Relaxed crystal structures

LaAlSi (I41md), relaxed in PBEsol:
{"group": "I4_1md", "cell": {"a": 4.271, "c": 14.624}, "sites": [["La", "4a", 0, 0, 0], ["Al", "4a", 0, 0, 0.4164], ["Si", "4a", 0, 0, 0.5829]]}

LuAlC (Cmcm), relaxed in r2SCAN:
{"group": "Cmcm", "cell": {"a": 3.334, "b": 11.295, "c": 4.884}, "sites": [["Lu", "4c", 0, 0.1764, 0.25], ["Al", "4c", 0, 0.4313, 0.25], ["C", "4c", 0, 0.8257, 0.25]]}

ScAlC (Cmcm), relaxed in r2SCAN:
{"group": "Cmcm", "cell": {"a": 3.257, "b": 11.185, "c": 4.675}, "sites": [["Sc", "4c", 0, 0.1825, 0.25], ["Al", "4c", 0, 0.432, 0.25], ["C", "4c", 0, 0.8235, 0.25]]}

LuGaC (Cmcm), relaxed in r2SCAN:
{"group": "Cmcm", "cell": {"a": 3.367, "b": 10.945, "c": 4.886}, "sites": [["Lu", "4c", 0, 0.1743, 0.25], ["Ga", "4c", 0, 0.4371, 0.25], ["C", "4c", 0, 0.8245, 0.25]]}

YGaC (Cmcm), relaxed in r2SCAN:
{"group": "Cmcm", "cell": {"a": 3.436, "b": 11.093, "c": 5.043}, "sites": [["Y", "4c", 0, 0.1702, 0.25], ["Ga", "4c", 0, 0.4338, 0.25], ["C", "4c", 0, 0.8259, 0.25]]}

ScGaC (Cmcm), relaxed in r2SCAN:
{"group": "Cmcm", "cell": {"a": 3.29, "b": 10.815, "c": 4.667}, "sites": [["Sc", "4c", 0, 0.181, 0.25], ["Ga", "4c", 0, 0.4382, 0.25], ["C", "4c", 0, 0.8225, 0.25]]}

LuAlC (Cmcm), relaxed in r2SCAN:
{"group": "Cmcm", "cell": {"a": 4.922, "b": 12.24, "c": 3.296}, "sites": [["Lu", "4c", 0, 0.1753, 0.25], ["Al", "4c", 0, 0.4098, 0.25], ["C", "4c", 0, 0.6892, 0.25]]}

LuAlC (P-3m1), relaxed in r2SCAN:
{"group": "P-3m1", "cell": {"a": 3.356, "c": 10.259}, "sites": [["Lu", "2d", "1/3", "2/3", 0.6542], ["Al", "2c", 0, 0, 0.1261], ["C", "2d", "1/3", "2/3", 0.2178]]}
